Relaxed surfaces of PaPt3 (P63/mmc)

Miller indices refer to the conventional cell with roughly a = 5.7 Å, c = 5.1 Å. A slab's termination, or an adsorbate's site, needn't be the most stable one. Unless it was free, the lattice is the bulk crystal's, which may come from another functional.

A (0001) slab with H added as an adsorbate (HPa12Pt36), relaxed in RPBE with the first 24 atoms held:
49
Lattice="0 10.0192 0 -8.6769 5.0096 0 0 0 23.1904" pbc="T T F"
Pt -1.456 0.841 6.583
Pa -5.785 3.34 6.598
Pt -2.892 3.328 6.583
Pa 0 3.34 6.598
Pt -7.221 5.85 6.583
Pt -4.348 5.85 6.583
Pt -1.436 5.85 6.583
Pt -5.785 8.338 6.583
Pa -2.892 8.349 6.598
Pt 0 8.338 6.583
Pt -7.241 10.86 6.583
Pt -4.329 10.86 6.583
Pa -2.892 1.67 9.03
Pa -5.785 6.679 9.03
Pa 0 6.679 9.03
Pt 0 1.668 9.095
Pt -7.232 4.176 9.095
Pt -4.337 4.176 9.095
Pt -1.448 4.176 9.095
Pt -2.892 6.678 9.095
Pt -7.229 9.185 9.095
Pt -4.34 9.185 9.095
Pt -1.445 9.185 9.095
Pt -5.785 11.687 9.095
Pt -2.895 3.323 11.593
Pa 0.001 3.348 11.631
Pt -4.356 5.821 11.591
Pt -1.457 5.831 11.594
Pt -5.782 8.332 11.593
Pt 0 8.332 11.597
Pt -7.221 10.841 11.594
Pt -4.322 10.83 11.591
Pt -1.421 0.828 11.652
Pt -7.259 5.836 11.652
Pa -2.891 8.329 11.655
Pa -5.785 13.338 11.655
Pt -4.35 4.133 14.103
Pt -1.439 4.137 14.072
Pa -5.782 6.646 14.101
Pt -2.917 6.642 14.099
Pa -0.001 6.641 14.1
Pt -7.239 9.148 14.07
Pt -4.326 9.142 14.104
Pt -1.457 9.092 14.113
Pt -5.76 11.651 14.097
Pa -2.892 11.653 14.101
Pt -7.22 14.1 14.112
Pt -8.675 6.534 14.195
H -8.661 6.695 15.779

A (0001) slab with H added as an adsorbate (HPa12Pt36), relaxed in RPBE with the first 24 atoms held:
49
Lattice="0 10.0192 0 -8.6769 5.0096 0 0 0 23.1904" pbc="T T F"
Pt -1.456 0.841 6.583
Pa -5.785 3.34 6.598
Pt -2.892 3.328 6.583
Pa 0 3.34 6.598
Pt -7.221 5.85 6.583
Pt -4.348 5.85 6.583
Pt -1.436 5.85 6.583
Pt -5.785 8.338 6.583
Pa -2.892 8.349 6.598
Pt 0 8.338 6.583
Pt -7.241 10.86 6.583
Pt -4.329 10.86 6.583
Pa -2.892 1.67 9.03
Pa -5.785 6.679 9.03
Pa 0 6.679 9.03
Pt 0 1.668 9.095
Pt -7.232 4.176 9.095
Pt -4.337 4.176 9.095
Pt -1.448 4.176 9.095
Pt -2.892 6.678 9.095
Pt -7.229 9.185 9.095
Pt -4.34 9.185 9.095
Pt -1.445 9.185 9.095
Pt -5.785 11.687 9.095
Pt -1.452 0.837 11.602
Pt -2.893 3.334 11.602
Pt -7.252 5.846 11.621
Pt -4.346 5.836 11.596
Pt -1.455 5.825 11.621
Pt -5.783 8.343 11.59
Pt -0.011 8.347 11.596
Pt -4.351 10.847 11.58
Pt -7.236 10.858 11.59
Pa -5.792 3.343 11.658
Pa -8.676 8.35 11.653
Pa -2.893 8.341 11.658
Pt -7.228 4.178 14.113
Pt -4.348 4.163 14.12
Pa -5.765 6.672 14.106
Pt -2.888 6.68 14.113
Pt -7.194 9.206 14.069
Pt -4.327 9.167 14.112
Pt -1.461 9.181 14.12
Pa -8.673 11.71 14.106
Pt -5.794 11.707 14.112
Pa -2.945 11.659 14.064
Pt -1.44 4.203 14.151
Pt -8.65 6.67 14.151
H -0.824 2.864 15.18

A (0001) slab with S added as an adsorbate (Pa12Pt36S), relaxed in RPBE with the first 24 atoms held:
49
Lattice="0 10.0192 0 -8.6769 5.0096 0 0 0 23.1904" pbc="T T F"
Pt -1.456 0.841 6.583
Pa -5.785 3.34 6.598
Pt -2.892 3.328 6.583
Pa 0 3.34 6.598
Pt -7.221 5.85 6.583
Pt -4.348 5.85 6.583
Pt -1.436 5.85 6.583
Pt -5.785 8.338 6.583
Pa -2.892 8.349 6.598
Pt 0 8.338 6.583
Pt -7.241 10.86 6.583
Pt -4.329 10.86 6.583
Pa -2.892 1.67 9.03
Pa -5.785 6.679 9.03
Pa 0 6.679 9.03
Pt 0 1.668 9.095
Pt -7.232 4.176 9.095
Pt -4.337 4.176 9.095
Pt -1.448 4.176 9.095
Pt -2.892 6.678 9.095
Pt -7.229 9.185 9.095
Pt -4.34 9.185 9.095
Pt -1.445 9.185 9.095
Pt -5.785 11.687 9.095
Pt -2.899 3.334 11.583
Pa -0.009 3.345 11.605
Pt -4.335 5.843 11.581
Pt -7.227 5.851 11.638
Pt -1.444 5.854 11.583
Pt -5.789 8.343 11.638
Pa -2.887 8.352 11.634
Pt -4.314 10.846 11.592
Pt -8.658 13.342 11.592
Pa -5.784 13.353 11.634
Pt -1.403 0.828 11.659
Pt -7.203 10.82 11.659
Pt -1.498 4.205 14.029
Pt -0.106 1.657 14.13
Pt -4.34 4.155 14.105
Pt -2.876 6.691 14.105
Pa -0.01 6.688 14.121
Pt -1.444 9.14 14.087
Pt -4.294 9.186 14.081
Pt -7.273 9.282 14.13
Pt -5.745 11.709 14.087
Pa -2.905 11.693 14.121
Pt -7.21 14.155 14.081
Pa -5.712 6.638 14.15
S -7.474 7.655 15.893
